Relaxed structures from a DFT study of Ir on Mo's site at the 1/2⟨111⟩ screw dislocation in Mo (Im-3m)

They can include metastable forms and reference structures, such as a clean host or a free molecule. Learned potentials proposed many of the starting structures, and made any amorphous part.

The defect in the dipole's cell (IrMo692), relaxed in PBEsol with the first 510 atoms held:
693
Lattice="26.8772 -24.396 1.3538 26.8772 24.396 -1.3538 0 0 8.1315" pbc="T T T"
Mo 27.551 21.079 -1.038
Mo 37.763 12.198 -0.619
Mo 14.741 12.197 -0.55
Mo 18.612 9.994 -0.378
Mo 33.944 9.976 -0.445
Mo 18.611 14.401 -0.379
Mo 33.944 14.419 -0.445
Mo 18.619 5.584 -0.28
Mo 22.465 7.778 -0.258
Mo 30.125 7.75 -0.296
Mo 26.304 9.98 -0.275
Mo 22.466 12.197 -0.3
Mo 30.128 12.197 -0.337
Mo 26.304 14.414 -0.275
Mo 22.464 16.616 -0.258
Mo 30.125 16.645 -0.294
Mo 30.104 3.303 -0.164
Mo 26.291 5.543 -0.197
Mo 26.291 18.851 -0.195
Mo 30.104 21.093 -0.162
Mo 18.591 1.157 -0.052
Mo 9.552 3.385 -0.087
Mo 22.445 3.35 -0.132
Mo 44.13 5.527 -0.096
Mo 26.25 1.105 -0.048
Mo 26.25 23.29 -0.046
Mo 40.315 3.336 0.076
Mo 9.573 7.785 0.066
Mo 33.864 -3.379 0.217
Mo 18.54 -3.298 0.217
Mo 37.721 -1.165 0.218
Mo 14.756 -1.093 0.219
Mo 40.31 7.77 0.152
Mo 46.767 -3.369 0.291
Mo 13.46 5.582 0.335
Mo 13.452 9.99 0.295
Mo 36.489 9.981 0.348
Mo 36.489 14.414 0.348
Mo 42.921 -1.168 0.367
Mo 4.481 -1.073 0.375
Mo 50.574 -1.123 0.409
Mo 36.49 5.544 0.408
Mo 14.707 -5.544 0.492
Mo 46.715 1.072 0.525
Mo 8.275 1.167 0.533
Mo 17.328 7.789 0.514
Mo 32.672 7.75 0.537
Mo 17.321 12.197 0.467
Mo 32.672 12.197 0.495
Mo 32.671 16.646 0.538
Mo 37.745 -9.991 0.606
Mo 37.737 -5.582 0.565
Mo 21.183 9.991 0.593
Mo 28.854 9.975 0.601
Mo 25.027 12.197 0.622
Mo 21.183 14.403 0.593
Mo 28.854 14.42 0.602
Mo 10.887 -7.77 0.749
Mo 36.44 1.092 0.681
Mo 13.476 1.164 0.683
Mo 32.656 3.297 0.683
Mo 17.332 3.379 0.684
Mo 28.844 5.531 0.683
Mo 21.181 5.573 0.682
Mo 25.023 7.767 0.661
Mo 25.022 16.627 0.661
Mo 21.18 18.821 0.681
Mo 28.843 18.864 0.685
Mo 41.624 -7.786 0.834
Mo 10.882 -3.336 0.824
Mo 28.804 1.088 0.845
Mo 24.998 3.333 0.777
Mo 42.866 3.307 0.773
Mo 8.274 5.585 0.841
Mo 24.997 21.062 0.779
Mo 24.946 -1.106 0.948
Mo 21.143 1.14 0.86
Mo 42.856 7.758 0.922
Mo 7.066 -5.528 0.996
Mo 41.644 -3.385 0.987
Mo 32.605 -1.158 0.952
Mo 17.288 -1.068 1.019
Mo 45.495 -5.585 1.072
Mo 39.037 1.108 1.125
Mo 12.16 3.405 1.129
Mo 39.036 5.555 1.128
Mo 12.16 7.783 1.13
Mo 39.037 9.986 1.128
Mo 49.321 -3.351 1.222
Mo 7.031 -1.067 1.238
Mo 17.254 -5.528 1.26
Mo 36.428 -3.385 1.264
Mo 45.468 -1.158 1.301
Mo 35.217 7.758 1.334
Mo 16.033 9.992 1.327
Mo 35.216 12.198 1.302
Mo 16.033 14.403 1.326
Mo 35.217 16.638 1.335
Mo 36.449 -7.785 1.418
Mo 13.438 -3.337 1.432
Mo 3.176 1.141 1.397
Mo 49.269 1.088 1.41
Mo 16.046 5.584 1.418
Mo 31.4 9.973 1.448
Mo 31.4 14.422 1.449
Mo 13.434 -12.198 1.52
Mo 13.433 -7.771 1.506
Mo 35.207 3.307 1.482
Mo 31.394 5.524 1.536
Mo 19.9 7.787 1.502
Mo 23.747 9.985 1.53
Mo 19.897 12.197 1.456
Mo 27.58 12.197 1.513
Mo 23.747 14.409 1.53
Mo 19.899 16.607 1.502
Mo 31.394 18.871 1.538
Mo 40.328 -9.991 1.648
Mo 41.633 1.091 1.572
Mo 10.846 1.166 1.581
Mo 45.417 3.297 1.571
Mo 6.988 3.379 1.576
Mo 19.891 3.368 1.649
Mo 23.737 5.558 1.61
Mo 27.576 7.757 1.552
Mo 27.576 16.637 1.553
Mo 23.736 18.836 1.611
Mo 40.336 -5.583 1.687
Mo 31.358 1.073 1.729
Mo 16.045 1.166 1.726
Mo 27.551 3.316 1.671
Mo 27.551 21.079 1.672
Mo 27.5 -23.273 1.845
Mo 9.613 -5.544 1.763
Mo 27.5 -1.123 1.845
Mo 23.697 1.122 1.766
Mo 41.583 5.543 1.848
Mo 44.204 -7.79 1.866
Mo 35.151 -1.167 1.885
Mo 19.838 -1.074 1.882
Mo 10.861 5.582 1.923
Mo 41.585 9.981 1.909
Mo 44.208 -3.379 2.035
Mo 5.78 -3.297 2.04
Mo 40.35 -1.167 2.029
Mo 9.564 -1.092 2.039
Mo 15.989 -3.308 2.129
Mo 37.763 7.77 2.105
Mo 37.763 12.198 2.091
Mo 35.15 -5.585 2.193
Mo 1.927 -1.089 2.201
Mo 48.02 -1.142 2.214
Mo 37.759 3.336 2.178
Mo 14.747 7.785 2.193
Mo 14.741 12.197 2.161
Mo 15.98 -7.759 2.277
Mo 51.823 1.105 2.303
Mo 5.729 1.157 2.31
Mo 14.768 3.384 2.347
Mo 18.612 9.994 2.332
Mo 33.944 9.976 2.265
Mo 18.611 14.401 2.332
Mo 33.944 14.419 2.266
Mo 44.165 1.067 2.373
Mo 33.943 5.527 2.351
Mo 18.619 5.584 2.431
Mo 30.125 7.75 2.415
Mo 26.304 9.98 2.436
Mo 22.466 12.197 2.411
Mo 30.128 12.197 2.373
Mo 26.304 14.414 2.436
Mo 30.125 16.645 2.417
Mo 39.037 -12.198 2.483
Mo 12.16 -9.986 2.483
Mo 39.036 -7.784 2.481
Mo 12.16 -5.555 2.483
Mo 39.037 -3.406 2.482
Mo 12.159 -1.109 2.486
Mo 30.104 3.303 2.546
Mo 26.291 5.543 2.514
Mo 22.465 7.778 2.452
Mo 22.464 16.616 2.452
Mo 26.291 18.851 2.515
Mo 30.104 21.093 2.549
Mo 33.908 1.067 2.592
Mo 9.552 3.385 2.624
Mo 22.445 3.35 2.579
Mo 44.13 5.527 2.615
Mo 26.25 1.105 2.663
Mo 18.591 1.157 2.659
Mo 26.25 23.29 2.665
Mo 42.922 -5.586 2.769
Mo 8.331 -3.307 2.838
Mo 22.392 -1.089 2.766
Mo 30.053 -1.141 2.751
Mo 40.315 3.336 2.786
Mo 9.573 7.785 2.777
Mo 33.864 -3.379 2.928
Mo 18.54 -3.298 2.928
Mo 37.721 -1.165 2.929
Mo 14.756 -1.093 2.93
Mo 40.31 7.77 2.862
Mo 46.767 -3.369 3.001
Mo 13.46 5.582 3.046
Mo 13.452 9.99 3.005
Mo 42.921 -1.168 3.078
Mo 4.481 -1.073 3.086
Mo 50.574 -1.123 3.12
Mo 36.49 5.544 3.118
Mo 36.489 9.981 3.058
Mo 36.489 14.414 3.059
Mo 14.707 -5.544 3.203
Mo 46.715 1.072 3.236
Mo 8.275 1.167 3.243
Mo 17.328 7.789 3.224
Mo 32.672 7.75 3.247
Mo 17.321 12.197 3.178
Mo 32.672 12.197 3.205
Mo 32.671 16.646 3.249
Mo 37.745 -14.406 3.317
Mo 14.708 -9.982 3.263
Mo 37.745 -9.991 3.316
Mo 37.737 -5.582 3.276
Mo 21.183 9.991 3.303
Mo 28.854 9.975 3.312
Mo 25.027 12.197 3.332
Mo 21.183 14.403 3.303
Mo 28.854 14.42 3.313
Mo 36.441 1.092 3.392
Mo 13.476 1.164 3.394
Mo 32.656 3.297 3.394
Mo 17.332 3.379 3.394
Mo 28.844 5.531 3.393
Mo 21.181 5.573 3.393
Mo 25.023 7.767 3.371
Mo 25.022 16.627 3.372
Mo 21.18 18.821 3.392
Mo 28.844 18.864 3.396
Mo 10.887 -7.77 3.459
Mo 41.624 -7.786 3.545
Mo 10.882 -3.336 3.535
Mo 24.998 3.333 3.488
Mo 42.866 3.307 3.483
Mo 24.997 21.062 3.489
Mo 21.143 1.14 3.571
Mo 28.804 1.088 3.556
Mo 8.274 5.585 3.552
Mo 42.856 7.758 3.633
Mo 7.066 -5.528 3.707
Mo 41.644 -3.385 3.697
Mo 32.605 -1.158 3.663
Mo 17.288 -1.068 3.73
Mo 24.946 -1.106 3.658
Mo 45.495 -5.585 3.782
Mo 39.037 1.108 3.835
Mo 12.16 3.405 3.839
Mo 39.036 5.555 3.839
Mo 12.16 7.783 3.84
Mo 39.037 9.986 3.839
Mo 49.321 -3.351 3.932
Mo 7.031 -1.067 3.949
Mo 17.254 -5.528 3.97
Mo 36.429 -3.385 3.975
Mo 45.468 -1.158 4.011
Mo 35.217 7.758 4.045
Mo 16.033 9.992 4.037
Mo 35.216 12.198 4.013
Mo 16.033 14.403 4.036
Mo 35.217 16.638 4.045
Mo 36.449 -7.785 4.129
Mo 13.438 -3.337 4.143
Mo 3.176 1.141 4.108
Mo 49.269 1.088 4.12
Mo 16.046 5.584 4.129
Mo 13.434 -12.198 4.23
Mo 13.433 -7.771 4.217
Mo 35.207 3.307 4.193
Mo 31.394 5.524 4.246
Mo 19.9 7.787 4.213
Mo 23.747 9.985 4.24
Mo 31.4 9.973 4.158
Mo 19.897 12.197 4.166
Mo 27.58 12.197 4.223
Mo 23.747 14.409 4.24
Mo 31.4 14.422 4.159
Mo 19.899 16.607 4.212
Mo 31.394 18.871 4.248
Mo 41.633 1.091 4.283
Mo 10.846 1.166 4.292
Mo 45.417 3.297 4.281
Mo 6.988 3.379 4.286
Mo 23.737 5.558 4.321
Mo 27.576 7.757 4.262
Mo 27.576 16.637 4.264
Mo 23.736 18.836 4.321
Mo 40.328 -9.991 4.359
Mo 40.336 -5.583 4.398
Mo 31.358 1.073 4.439
Mo 16.045 1.166 4.437
Mo 27.551 3.316 4.381
Mo 19.891 3.368 4.359
Mo 27.551 21.079 4.383
Mo 9.613 -5.544 4.473
Mo 23.697 1.122 4.476
Mo 27.5 -23.273 4.556
Mo 44.204 -7.79 4.576
Mo 35.151 -1.167 4.596
Mo 19.838 -1.074 4.593
Mo 27.5 -1.123 4.556
Mo 41.583 5.543 4.558
Mo 10.861 5.582 4.634
Mo 41.585 9.981 4.619
Mo 44.209 -3.379 4.746
Mo 40.351 -1.167 4.739
Mo 9.564 -1.092 4.749
Mo 5.78 -3.298 4.751
Mo 15.989 -3.308 4.839
Mo 37.763 7.77 4.815
Mo 37.763 12.198 4.802
Mo 35.15 -5.585 4.903
Mo 1.927 -1.089 4.911
Mo 48.02 -1.142 4.924
Mo 37.759 3.336 4.889
Mo 14.747 7.785 4.903
Mo 14.741 12.197 4.871
Mo 15.98 -7.759 4.987
Mo 51.823 1.105 5.013
Mo 5.729 1.157 5.021
Mo 18.612 9.994 5.043
Mo 33.944 9.976 4.976
Mo 18.611 14.401 5.042
Mo 33.944 14.419 4.976
Mo 44.165 1.067 5.083
Mo 14.768 3.384 5.058
Mo 33.943 5.527 5.062
Mo 18.619 5.584 5.141
Mo 30.125 7.75 5.125
Mo 26.304 9.98 5.146
Mo 22.466 12.197 5.121
Mo 30.128 12.197 5.084
Mo 26.304 14.414 5.146
Mo 30.125 16.645 5.127
Mo 39.037 -12.198 5.193
Mo 12.16 -9.986 5.193
Mo 39.036 -7.784 5.192
Mo 12.16 -5.555 5.193
Mo 39.037 -3.406 5.193
Mo 12.159 -1.109 5.196
Mo 26.291 5.543 5.224
Mo 22.465 7.778 5.163
Mo 22.464 16.616 5.163
Mo 26.291 18.851 5.226
Mo 33.908 1.067 5.302
Mo 30.104 3.303 5.257
Mo 9.552 3.385 5.334
Mo 22.445 3.35 5.289
Mo 44.13 5.527 5.325
Mo 30.104 21.093 5.259
Mo 26.25 1.105 5.373
Mo 18.591 1.157 5.369
Mo 26.25 23.29 5.375
Mo 42.922 -5.586 5.48
Mo 8.331 -3.307 5.549
Mo 22.392 -1.089 5.476
Mo 30.053 -1.141 5.462
Mo 40.315 3.336 5.497
Mo 9.573 7.785 5.487
Mo 33.864 -3.379 5.638
Mo 18.54 -3.298 5.638
Mo 37.721 -1.164 5.639
Mo 14.756 -1.093 5.64
Mo 40.31 7.77 5.573
Mo 46.767 -3.369 5.712
Mo 13.452 9.99 5.716
Mo 42.921 -1.168 5.788
Mo 4.481 -1.073 5.796
Mo 50.574 -1.123 5.83
Mo 36.49 5.544 5.829
Mo 13.46 5.582 5.756
Mo 36.489 9.981 5.769
Mo 36.489 14.414 5.769
Mo 14.707 -5.544 5.913
Mo 46.715 1.072 5.946
Mo 17.328 7.789 5.935
Mo 17.321 12.197 5.888
Mo 32.672 12.197 5.916
Mo 37.745 -14.406 6.027
Mo 14.708 -9.982 5.973
Mo 37.745 -9.991 6.027
Mo 37.737 -5.582 5.986
Mo 8.275 1.167 5.954
Mo 32.672 7.75 5.958
Mo 21.183 9.991 6.014
Mo 28.854 9.975 6.022
Mo 25.027 12.197 6.043
Mo 21.183 14.403 6.014
Mo 28.854 14.42 6.024
Mo 32.671 16.646 5.96
Mo 36.44 1.092 6.102
Mo 13.476 1.164 6.105
Mo 32.656 3.297 6.104
Mo 17.332 3.379 6.105
Mo 28.844 5.531 6.104
Mo 21.181 5.573 6.103
Mo 25.023 7.767 6.082
Mo 25.022 16.627 6.083
Mo 21.18 18.821 6.103
Mo 28.844 18.864 6.107
Mo 10.887 -7.77 6.17
Mo 10.882 -3.336 6.245
Mo 24.998 3.333 6.198
Mo 42.866 3.307 6.194
Mo 24.997 21.062 6.2
Mo 41.624 -7.786 6.255
Mo 21.143 1.14 6.281
Mo 28.804 1.088 6.266
Mo 8.274 5.585 6.262
Mo 42.856 7.758 6.343
Mo 7.066 -5.528 6.417
Mo 41.644 -3.385 6.408
Mo 32.605 -1.158 6.374
Mo 17.288 -1.068 6.44
Mo 24.946 -1.106 6.369
Mo 45.495 -5.585 6.493
Mo 39.037 1.108 6.546
Mo 39.036 5.555 6.55
Mo 39.037 9.986 6.549
Mo 49.321 -3.351 6.643
Mo 12.16 3.405 6.55
Mo 12.16 7.783 6.551
Mo 17.254 -5.528 6.681
Mo 36.428 -3.385 6.685
Mo 45.468 -1.158 6.722
Mo 7.031 -1.067 6.659
Mo 16.033 9.992 6.748
Mo 35.216 12.198 6.724
Mo 16.033 14.403 6.747
Mo 36.449 -7.785 6.839
Mo 3.176 1.141 6.819
Mo 49.269 1.088 6.83
Mo 16.046 5.584 6.839
Mo 35.217 7.758 6.756
Mo 35.217 16.638 6.756
Mo 13.434 -12.198 6.941
Mo 13.433 -7.771 6.927
Mo 13.438 -3.337 6.854
Mo 35.207 3.307 6.903
Mo 19.9 7.787 6.924
Mo 31.4 9.973 6.869
Mo 19.897 12.197 6.877
Mo 27.58 12.197 6.934
Mo 31.4 14.422 6.87
Mo 19.899 16.607 6.923
Mo 41.633 1.091 6.994
Mo 10.846 1.166 7.003
Mo 45.417 3.297 6.992
Mo 6.988 3.379 6.997
Mo 31.394 5.524 6.957
Mo 23.737 5.558 7.032
Mo 27.576 7.757 6.973
Mo 23.747 9.985 6.951
Mo 23.747 14.409 6.951
Mo 27.576 16.637 6.974
Mo 23.736 18.836 7.032
Mo 31.394 18.871 6.959
Mo 40.328 -9.991 7.069
Mo 40.336 -5.583 7.108
Mo 31.358 1.073 7.149
Mo 16.045 1.166 7.148
Mo 27.551 3.316 7.092
Mo 19.891 3.368 7.07
Mo 9.613 -5.544 7.184
Mo 23.697 1.122 7.187
Mo 27.5 -23.273 7.266
Mo 44.204 -7.79 7.287
Mo 35.152 -1.167 7.306
Mo 19.838 -1.074 7.304
Mo 27.5 -1.123 7.266
Mo 41.583 5.543 7.269
Mo 10.861 5.582 7.345
Mo 41.585 9.981 7.329
Mo 40.351 -1.167 7.449
Mo 44.209 -3.379 7.457
Mo 5.78 -3.297 7.462
Mo 15.989 -3.308 7.55
Mo 9.564 -1.092 7.46
Mo 37.763 7.77 7.526
Mo 35.15 -5.585 7.614
Mo 1.927 -1.089 7.622
Mo 48.02 -1.142 7.634
Mo 37.759 3.336 7.599
Mo 14.747 7.785 7.614
Mo 15.98 -7.759 7.698
Mo 51.823 1.105 7.724
Mo 5.729 1.157 7.732
Mo 44.165 1.067 7.793
Mo 14.768 3.384 7.769
Mo 33.943 5.527 7.772
Mo 39.037 -12.198 7.903
Mo 12.16 -9.986 7.904
Mo 39.036 -7.784 7.902
Mo 12.16 -5.555 7.904
Mo 39.037 -3.406 7.904
Mo 12.159 -1.109 7.907
Mo 33.908 1.067 8.012
Mo 42.922 -5.586 8.191
Mo 22.392 -1.089 8.187
Mo 30.053 -1.141 8.172
Mo 8.33 -3.307 8.26
Mo 37.745 -14.406 8.737
Mo 14.708 -9.982 8.684
Mo 4.43 3.369 0.609
Mo 46.681 5.525 0.72
Mo 28.752 -3.351 1.032
Mo 24.905 -18.85 1.096
Mo 24.905 -5.546 1.097
Mo 21.092 -3.305 1.065
Mo 32.579 -18.812 1.182
Mo 21.073 -16.645 1.195
Mo 28.739 -16.629 1.152
Mo 24.912 -14.382 1.199
Mo 21.057 -12.198 1.233
Mo 28.691 -12.198 1.226
Mo 24.912 -10.014 1.2
Mo 21.073 -7.752 1.196
Mo 28.738 -7.767 1.152
Mo 32.578 -5.584 1.18
Mo 17.253 -14.42 1.344
Mo 32.584 -14.401 1.279
Mo 17.252 -9.977 1.345
Mo 32.584 -9.995 1.279
Mo 36.455 -12.198 1.45
Mo 23.646 -21.078 1.939
Mo 23.646 -3.318 1.941
Mo 27.459 -18.835 2
Mo 27.459 -5.561 2.001
Mo 31.306 -3.369 1.962
Mo 23.622 -16.636 2.059
Mo 31.295 -16.606 2.109
Mo 27.466 -14.442 2.07
Mo 23.584 -12.198 2.089
Mo 27.466 -9.954 2.07
Mo 23.621 -7.76 2.061
Mo 31.295 -7.79 2.109
Mo 19.803 -5.526 2.076
Mo 19.799 -14.422 2.162
Mo 31.298 -12.198 2.156
Mo 19.799 -9.974 2.163
Mo 35.163 -14.404 2.285
Mo 15.982 -12.198 2.309
Mo 35.163 -9.993 2.285
Mo 47.97 3.303 2.419
Mo 26.199 -21.062 2.832
Mo 26.198 -3.334 2.834
Mo 22.353 -18.866 2.927
Mo 30.017 -18.823 2.929
Mo 26.174 -16.624 2.949
Mo 26.173 -7.771 2.95
Mo 30.017 -5.573 2.928
Mo 22.352 -5.531 2.929
Mo 22.345 -14.419 3.009
Mo 30.011 -14.403 3.019
Ir 26.18 -12.198 2.992
Mo 22.345 -9.977 3.01
Mo 30.01 -9.994 3.019
Mo 18.525 -16.647 3.072
Mo 33.869 -16.606 3.099
Mo 18.524 -12.198 3.115
Mo 33.878 -12.198 3.144
Mo 18.525 -7.751 3.074
Mo 33.868 -7.79 3.097
Mo 4.429 3.369 3.321
Mo 46.68 5.524 3.43
Mo 28.752 -21.045 3.743
Mo 28.751 -3.351 3.742
Mo 24.906 -18.85 3.806
Mo 24.906 -5.546 3.808
Mo 21.092 -3.305 3.775
Mo 32.578 -18.811 3.892
Mo 21.072 -16.644 3.905
Mo 28.731 -16.615 3.868
Mo 24.874 -14.444 3.895
Mo 21.072 -12.198 3.947
Mo 28.768 -12.198 3.923
Mo 24.874 -9.952 3.896
Mo 21.073 -7.753 3.907
Mo 28.731 -7.781 3.868
Mo 32.577 -5.585 3.89
Mo 32.583 -14.402 3.99
Mo 32.583 -9.995 3.989
Mo 17.254 -14.42 4.055
Mo 17.254 -9.977 4.056
Mo 36.455 -12.198 4.161
Mo 23.645 -21.08 4.649
Mo 27.46 -18.835 4.71
Mo 27.46 -5.561 4.711
Mo 31.305 -3.369 4.673
Mo 23.645 -3.317 4.651
Mo 23.614 -16.649 4.774
Mo 31.296 -16.607 4.819
Mo 27.429 -14.376 4.767
Mo 23.655 -12.198 4.785
Mo 27.429 -10.02 4.767
Mo 31.295 -7.789 4.819
Mo 23.614 -7.747 4.776
Mo 19.802 -5.525 4.786
Mo 19.798 -14.422 4.873
Mo 31.315 -12.198 4.873
Mo 19.798 -9.975 4.874
Mo 35.164 -14.403 4.996
Mo 15.982 -12.198 5.019
Mo 35.164 -9.993 4.995
Mo 47.97 3.304 5.129
Mo 26.199 -21.061 5.542
Mo 26.198 -3.335 5.544
Mo 22.355 -18.862 5.638
Mo 30.016 -18.821 5.639
Mo 30.015 -5.575 5.638
Mo 22.354 -5.535 5.64
Mo 26.174 -16.625 5.659
Mo 22.344 -14.419 5.719
Mo 30.011 -14.403 5.729
Mo 26.17 -12.198 5.725
Mo 22.344 -9.977 5.72
Mo 30.011 -9.993 5.729
Mo 26.174 -7.77 5.66
Mo 18.526 -16.647 5.783
Mo 33.869 -16.605 5.809
Mo 18.526 -12.198 5.826
Mo 18.526 -7.751 5.784
Mo 33.868 -7.791 5.807
Mo 33.871 -12.198 5.856
Mo 4.429 3.37 6.031
Mo 46.68 5.525 6.141
Mo 28.752 -21.045 6.453
Mo 24.906 -18.852 6.518
Mo 24.906 -5.544 6.519
Mo 28.751 -3.351 6.453
Mo 21.093 -3.306 6.486
Mo 32.578 -18.811 6.603
Mo 21.071 -16.645 6.617
Mo 28.724 -16.603 6.571
Mo 24.894 -14.413 6.596
Mo 21.084 -12.198 6.65
Mo 28.73 -12.198 6.623
Mo 24.894 -9.983 6.597
Mo 21.071 -7.751 6.618
Mo 28.723 -7.793 6.571
Mo 32.578 -5.585 6.601
Mo 32.585 -14.402 6.702
Mo 32.585 -9.995 6.701
Mo 17.254 -14.42 6.765
Mo 17.254 -9.977 6.766
Mo 36.454 -12.198 6.871
Mo 23.646 -21.079 7.36
Mo 27.46 -18.837 7.419
Mo 27.46 -5.56 7.42
Mo 31.305 -3.371 7.383
Mo 23.646 -3.318 7.362
Mo 23.628 -16.624 7.488
Mo 31.297 -16.608 7.529
Mo 27.449 -14.408 7.502
Mo 23.619 -12.198 7.521
Mo 27.448 -9.987 7.502
Mo 23.628 -7.772 7.489
Mo 31.297 -7.788 7.529
Mo 19.803 -5.526 7.497
Mo 19.797 -14.423 7.582
Mo 31.283 -12.198 7.585
Mo 19.797 -9.974 7.583
Mo 35.163 -14.404 7.706
Mo 15.982 -12.198 7.73
Mo 35.163 -9.993 7.706
Mo 47.97 3.303 7.84
Mo 26.2 -21.062 8.253
Mo 22.353 -18.864 8.348
Mo 30.015 -18.818 8.348
Mo 30.014 -5.578 8.348
Mo 22.353 -5.533 8.35
Mo 26.199 -3.335 8.255
Mo 26.174 -16.626 8.371
Mo 22.345 -14.42 8.431
Mo 30.011 -14.403 8.44
Mo 26.171 -12.198 8.387
Mo 22.345 -9.977 8.432
Mo 30.011 -9.994 8.44
Mo 26.173 -7.77 8.371
Mo 18.526 -16.646 8.494
Mo 33.868 -16.606 8.52
Mo 18.529 -12.198 8.536
Mo 18.526 -7.752 8.495
Mo 33.868 -7.79 8.518
Mo 33.874 -12.198 8.566
Mo 28.753 -21.045 9.163
